Relaxed crystal structures

Ca2Sc2S5 (Cmcm), relaxed in r2SCAN+rVV10:
{"group": "Cmcm", "cell": {"a": 3.746, "b": 12.728, "c": 16.075}, "sites": [["Ca", "4a", 0, 0, 0], ["Ca", "4c", 0, 0.5167, 0.25], ["Sc", "8f", 0, 0.2689, 0.1099], ["S", "4c", 0, 0.1783, 0.25], ["S", "8f", 0, 0.3517, 0.5492], ["S", "8f", 0, 0.1027, 0.6472]]}

Ca2Y2S5 (Cmcm), relaxed in r2SCAN+rVV10:
{"group": "Cmcm", "cell": {"a": 3.891, "b": 13.074, "c": 16.679}, "sites": [["Ca", "4a", 0, 0, 0], ["Ca", "4c", 0, 0.5157, 0.25], ["Y", "8f", 0, 0.2688, 0.1105], ["S", "4c", 0, 0.1686, 0.25], ["S", "8f", 0, 0.3568, 0.5467], ["S", "8f", 0, 0.0953, 0.6474]]}

Y2Mg2S5 (Cmcm), relaxed in r2SCAN+rVV10:
{"group": "Cmcm", "cell": {"a": 3.739, "b": 12.379, "c": 16.177}, "sites": [["Y", "4a", 0, 0, 0], ["Y", "4c", 0, 0.5105, 0.25], ["Mg", "8f", 0, 0.2636, 0.1124], ["S", "4c", 0, 0.1679, 0.25], ["S", "8f", 0, 0.3574, 0.5494], ["S", "8f", 0, 0.0974, 0.6484]]}

Ca2Y2S5 (P4/m), relaxed in r2SCAN+rVV10:
{"group": "P4/m", "cell": {"a": 8.883, "c": 5.523}, "sites": [["Y", "4j", 0.3939, 0.2063, 0], ["Ca", "4k", 0.0985, 0.288, 0.5], ["S", "1c", 0.5, 0.5, 0], ["S", "4j", 0.1055, 0.3192, 0], ["S", "1b", 0, 0, 0.5], ["S", "4k", 0.3973, 0.1938, 0.5]]}

Sr2Sc2S5 (Cmcm), relaxed in r2SCAN+rVV10:
{"group": "Cmcm", "cell": {"a": 3.83, "b": 13.249, "c": 16.319}, "sites": [["Sr", "4a", 0, 0, 0], ["Sr", "4c", 0, 0.5173, 0.25], ["Sc", "8f", 0, 0.2679, 0.1108], ["S", "4c", 0, 0.1845, 0.25], ["S", "8f", 0, 0.3463, 0.5511], ["S", "8f", 0, 0.1108, 0.6477]]}

Ca2Y2S5 (Amm2), relaxed in r2SCAN+rVV10:
{"group": "Amm2", "cell": {"a": 16.847, "b": 3.902, "c": 13.015}, "sites": [["Ca", "2a", 0, 0, 0.5157], ["Ca", "2b", 0.5, 0, 0.4794], ["Ca", "4c", 0.3656, 0, 0.7282], ["Y", "4c", 0.1387, 0, 0.2653], ["Y", "4c", 0.2527, 0, -0.0038], ["S", "2a", 0, 0, 0.1671], ["S", "2b", 0.5, 0, 0.8324], ["S", "4c", 0.1024, 0, 0.9025], ["S", "4c", 0.1965, 0, 0.6317], ["S", "4c", 0.2867, 0, 0.3583], ["S", "4c", 0.3922, 0, 0.0827]]}

Ca2Y2S5 (Cmc21), relaxed in r2SCAN+rVV10:
{"group": "Cmc2_1", "cell": {"a": 3.902, "b": 13.012, "c": 16.816}, "sites": [["Y", "4a", 0, 0.9965, 0.998], ["Y", "4a", 0, 0.2654, 0.1127], ["Ca", "4a", 0, 0.5177, 0.2531], ["Ca", "4a", 0, 0.7279, 0.8869], ["S", "4a", 0, 0.168, 0.2472], ["S", "4a", 0, 0.3659, 0.5479], ["S", "4a", 0, 0.6399, 0.4593], ["S", "4a", 0, 0.0966, 0.6454], ["S", "4a", 0, 0.9168, 0.3551]]}

Ca2Lu2S5 (Amm2), relaxed in r2SCAN+rVV10:
{"group": "Amm2", "cell": {"a": 16.743, "b": 3.842, "c": 12.761}, "sites": [["Ca", "2a", 0, 0, 0.5157], ["Ca", "2b", 0.5, 0, 0.4774], ["Ca", "4c", 0.3627, 0, 0.7265], ["Lu", "4c", 0.1383, 0, 0.2647], ["Lu", "4c", 0.2494, 0, 0.9953], ["S", "2a", 0, 0, 0.1717], ["S", "2b", 0.5, 0, 0.8261], ["S", "4c", 0.1027, 0, 0.9004], ["S", "4c", 0.1936, 0, 0.63], ["S", "4c", 0.2831, 0, 0.3588], ["S", "4c", 0.3885, 0, 0.077]]}

Ca2Lu2S5 (Cm), relaxed in r2SCAN+rVV10:
{"group": "Cm", "cell": {"a": 12.851, "b": 3.837, "c": 16.568, "beta": 90.1}, "sites": [["Lu", "2a", 0.996, 0, 0], ["Lu", "2a", 0.2655, 0, 0.1119], ["Ca", "2a", 0.7274, 0, 0.8858], ["S", "2a", 0.632, 0, 0.0529], ["S", "2a", 0.3603, 0, 0.9632], ["S", "2a", 0.9012, 0, 0.1455], ["S", "2a", 0.0784, 0, 0.8587], ["Ca", "2a", 0.5167, 0, 0.2539], ["S", "2a", 0.1726, 0, 0.2501], ["Ca", "2a", 0.4823, 0, 0.7474], ["S", "2a", 0.8283, 0, 0.7434], ["Ca", "2a", -0.0006, 0, 0.4995], ["Lu", "2a", 0.2685, 0, 0.3906], ["Lu", "2a", 0.7311, 0, 0.6093], ["S", "2a", 0.3533, 0, 0.5432], ["S", "2a", 0.643, 0, 0.449], ["S", "2a", 0.0979, 0, 0.6458], ["S", "2a", 0.9017, 0, 0.3511]]}

Sr2Lu2S5 (Cm), relaxed in r2SCAN+rVV10:
{"group": "Cm", "cell": {"a": 13.238, "b": 3.932, "c": 16.919, "beta": 89.59}, "sites": [["Lu", "2a", 0.996, 0, 0.002], ["Lu", "2a", 0.2649, 0, 0.1091], ["Sr", "2a", 0.7304, 0, 0.8839], ["S", "2a", 0.6292, 0, 0.0559], ["S", "2a", 0.3653, 0, 0.9657], ["S", "2a", 0.8949, 0, 0.1403], ["S", "2a", 0.0727, 0, 0.8622], ["Sr", "2a", 0.5195, 0, 0.2452], ["S", "2a", 0.1824, 0, 0.2469], ["Sr", "2a", 0.485, 0, 0.7424], ["S", "2a", 0.8255, 0, 0.7336], ["Sr", "2a", 0.0022, 0, 0.4942], ["Lu", "2a", 0.272, 0, 0.3854], ["Lu", "2a", 0.7334, 0, 0.6023], ["S", "2a", 0.3493, 0, 0.5374], ["S", "2a", 0.6518, 0, 0.4426], ["S", "2a", 0.1073, 0, 0.6417], ["S", "2a", 0.8985, 0, 0.3453]]}

Sr2Lu2S5 (Amm2), relaxed in r2SCAN+rVV10:
{"group": "Amm2", "cell": {"a": 17.395, "b": 3.937, "c": 12.921}, "sites": [["Sr", "2a", 0, 0, 0.518], ["Sr", "2b", 0.5, 0, 0.4791], ["Sr", "4c", 0.356, 0, 0.7281], ["Lu", "4c", 0.1357, 0, 0.2653], ["Lu", "4c", 0.2408, 0, 0.9956], ["S", "2a", 0, 0, 0.1834], ["S", "2b", 0.5, 0, 0.8174], ["S", "4c", 0.1025, 0, 0.8972], ["S", "4c", 0.1862, 0, 0.629], ["S", "4c", 0.2727, 0, 0.3626], ["S", "4c", 0.3781, 0, 0.0669]]}

Sr2Lu2S5 (C2/m), relaxed in r2SCAN+rVV10:
{"group": "C2/m", "cell": {"a": 13.123, "b": 3.964, "c": 17.039, "beta": 90.76}, "sites": [["Lu", "2a", 0, 0, 0], ["Lu", "2c", 0, 0, 0.5], ["Lu", "4i", 0.2707, 0, 0.1075], ["Sr", "4i", 0.5214, 0, 0.2599], ["Sr", "4i", 0.2676, 0, 0.3903], ["S", "4i", 0.6369, 0, 0.0419], ["S", "4i", 0.9024, 0, 0.1352], ["S", "4i", 0.1802, 0, 0.2334], ["S", "4i", 0.6244, 0, 0.4519], ["S", "4i", 0.919, 0, 0.3566]]}

Ba2Lu2S5 (Amm2), relaxed in r2SCAN+rVV10:
{"group": "Amm2", "cell": {"a": 18.429, "b": 4.021, "c": 12.878}, "sites": [["Ba", "2a", 0, 0, 0.52], ["Ba", "2b", 0.5, 0, 0.486], ["Ba", "4c", 0.3506, 0, 0.7332], ["Lu", "4c", 0.1322, 0, 0.2665], ["Lu", "4c", 0.2311, 0, 0.9966], ["S", "2a", 0, 0, 0.1992], ["S", "2b", 0.5, 0, 0.8077], ["S", "4c", 0.1027, 0, 0.8964], ["S", "4c", 0.1796, 0, 0.6297], ["S", "4c", 0.2595, 0, 0.3655], ["S", "4c", 0.3656, 0, 0.0544]]}

Ba2Lu2S5 (Cmcm), relaxed in r2SCAN+rVV10:
{"group": "Cmcm", "cell": {"a": 3.986, "b": 14.098, "c": 16.869}, "sites": [["Ba", "4a", 0, 0, 0], ["Ba", "4c", 0, 0.517, 0.25], ["Lu", "8f", 0, 0.2672, 0.1109], ["S", "4c", 0, 0.1841, 0.25], ["S", "8f", 0, 0.3431, 0.5505], ["S", "8f", 0, 0.1148, 0.6479]]}

Ba2Lu2S5 (Cmc21), relaxed in r2SCAN+rVV10:
{"group": "Cmc2_1", "cell": {"a": 4.025, "b": 12.957, "c": 18.312}, "sites": [["Lu", "4a", 0, 0.9943, 0.019], ["Lu", "4a", 0, 0.263, 0.1174], ["Ba", "4a", 0, 0.5156, 0.2531], ["Ba", "4a", 0, 0.7303, 0.8997], ["S", "4a", 0, 0.1928, 0.2462], ["S", "4a", 0, 0.8937, 0.1472], ["S", "4a", 0, 0.6278, 0.0662], ["S", "4a", 0, 0.3643, 0.9879], ["S", "4a", 0, 0.0537, 0.8826]]}
